Relaxed surfaces of ThSF2 (Cmcm)

Miller indices refer to the conventional cell with roughly a = 4.0 Å, b = 15.9 Å, c = 4.0 Å. A slab's termination, or an adsorbate's site, needn't be the most stable one. Unless it was free, the lattice is the bulk crystal's, which may come from another functional.

A (010) slab (8 F, 4 S and 4 Th atoms), relaxed in r2SCAN:
16
Lattice="4.0117 0 0 0 4.0386 0 0 0 30.284" pbc="T T F"
F 2.006 3.029 7.848
F 0 1.01 7.858
Th 0 3.029 9.031
S 2.006 1.01 10.144
S 0 3.029 11.933
Th 2.006 1.01 13.049
F 0 1.01 14.166
F 2.006 3.029 14.265
F 2.006 1.01 16.019
F 0 3.029 16.118
Th 2.006 3.029 17.235
S 0 1.01 18.351
S 2.006 3.029 20.14
Th 0 1.01 21.253
F 2.006 1.01 22.436
F 0 3.029 22.426

A (130) slab (16 F, 8 S and 8 Th atoms), relaxed in r2SCAN:
32
Lattice="4.0386 0 0 0 10.1781 0 0 0 28.0035" pbc="T T F"
S 3.029 6.105 7.928
F 3.029 9.558 7.9
F 3.029 3.253 8.052
Th 1.01 4.268 8.82
F 1.01 2.079 9.645
Th 3.029 8.351 9.59
F 1.01 9.443 9.948
S 1.01 6.402 10.658
F 3.029 0.73 11.147
S 3.029 3.806 11.102
Th 1.01 1.75 11.918
F 3.029 8.194 11.901
F 1.01 9.812 12.81
Th 3.029 6.122 12.9
F 1.01 7.144 13.56
S 1.01 4.04 13.79
S 3.029 1.394 14.214
F 3.029 8.469 14.444
Th 1.01 9.491 15.103
F 3.029 5.801 15.193
Th 3.029 3.684 16.086
F 1.01 7.418 16.103
S 1.01 1.628 16.902
F 1.01 4.704 16.856
S 3.029 9.21 17.345
F 3.029 6.17 18.056
F 3.029 3.356 18.359
Th 1.01 7.262 18.413
Th 3.029 1.167 19.184
F 1.01 2.182 19.952
F 1.01 6.054 20.103
S 1.01 9.508 20.075

A (021) slab (16 F, 8 S and 8 Th atoms), relaxed in r2SCAN:
32
Lattice="4.0117 0 0 -2.0058 9.1484 0 0 0 29.0943" pbc="T T F"
F 0 0.612 7.298
S 0 4.111 7.914
F 0 6.894 8.55
Th 0 1.601 9.132
Th 2.006 5.761 9.137
F 2.006 0.526 9.232
F 2.006 7.861 10.301
S 2.006 3.309 10.549
S 0 5.804 11.435
F 0 1.198 11.478
F 0 8.71 12.172
Th 2.006 7.711 12.675
Th 0 3.195 12.797
F 2.006 2.187 13.271
F 0 0.56 13.97
S 2.006 5.104 14.073
S 0 7.61 15.022
F 0 3.006 15.124
F 2.006 1.379 15.823
Th 0 0.371 16.298
Th 0 5.003 16.419
F 2.006 4.004 16.923
F 0 2.368 17.617
S 2.006 6.91 17.66
S 2.006 0.256 18.545
F 0 4.853 18.794
F 2.006 3.04 19.862
Th 0 1.965 19.962
Th 0 6.953 19.957
F 2.006 5.82 20.545
S 2.006 8.604 21.181
F 0 2.954 21.796

A (132) slab (28 F, 14 S and 14 Th atoms), relaxed in r2SCAN:
56
Lattice="8.9825 0 0 -3.6075 8.6431 0 0 0 27.3158" pbc="T T F"
F 5.258 7.948 7.165
S 5.232 4.043 7.71
F 3.14 1.561 7.808
Th 7.648 3.047 8.646
F 6.089 1.385 8.697
Th 5.092 6.571 8.745
F 2.833 6.872 8.77
S -1.266 5.733 9.283
F 0.621 8.191 9.304
S 1.293 3.63 9.504
F -0.415 1.139 9.592
Th 4.002 2.018 9.63
F 2.195 0.868 10.482
Th 1.278 6.391 10.459
F 5.776 7.502 10.766
S 4.054 4.974 10.944
S 6.797 3.086 11.219
F 5.048 0.612 11.367
Th 0.501 1.733 11.744
F -0.455 7.188 11.729
F 7.644 0.397 12.185
Th -2.265 5.856 12.213
F 2.277 6.956 12.491
S 0.451 4.489 12.691
S 3.12 2.43 12.997
F -2.268 8.565 13.027
Th 5.859 1.182 13.446
F 4.89 6.613 13.352
Th 3.148 5.202 13.869
F 0.51 8.415 13.964
S 5.886 3.955 14.319
F -1.315 6.463 14.289
S -0.427 1.895 14.624
F 3.122 8.071 14.825
Th 2.289 0.528 15.103
F 1.362 5.988 15.131
Th -0.477 4.652 15.572
F -3.128 7.84 15.587
F 3.959 5.773 15.949
S 2.21 3.298 16.097
S 4.952 1.411 16.372
F -0.377 7.525 16.55
F -2.171 5.516 16.834
Th 4.121 8.637 16.857
Th 5.005 4.367 17.686
F 0.439 5.246 17.724
S 7.714 2.754 17.812
S 1.29 0.652 18.033
F 4.778 6.837 18.012
F 2.566 8.155 18.546
F 2.917 5 18.619
Th 0.308 8.456 18.571
Th 1.359 3.338 18.67
F 5.866 4.824 19.508
S 3.774 2.341 19.606
F 0.141 7.079 20.151

A (061) slab (20 F, 10 S and 10 Th atoms), relaxed in r2SCAN:
40
Lattice="4.0117 0 0 -2.0058 14.6348 0 0 0 28.7288" pbc="T T F"
F 0 1.525 7.887
S 2.006 13.411 8.646
Th 2.006 0.805 8.968
F 2.006 3.145 9
F 2.006 10.088 9.716
F 0 4.822 10.07
Th 2.006 11.798 10.901
S 0 1.92 10.957
Th 2.006 4.177 11.055
F 2.006 6.494 11.114
F 0 10.882 11.446
S 0 13.973 11.403
F 0 8.155 12.175
S 0 5.267 13.081
F 2.006 9.913 13.111
Th 2.006 7.539 13.165
F 2.006 12.58 13.178
Th 0 0.339 13.439
S 2.006 2.618 13.563
F 0 11.542 14.357
F 0 14.384 14.372
S 0 8.674 15.166
Th 2.006 10.953 15.29
F 0 1.378 15.618
Th 0 3.752 15.564
S 2.006 6.024 15.648
F 2.006 13.346 15.551
F 2.006 3.136 16.554
F 2.006 0.409 17.283
S 0 11.953 17.326
F 0 4.797 17.615
Th 0 7.114 17.674
S 2.006 9.371 17.771
Th 2.006 14.128 17.827
F 2.006 6.469 18.659
F 0 1.203 19.013
F 0 8.146 19.729
Th 0 10.487 19.761
S 2.006 12.516 20.082
F 2.006 9.766 20.842
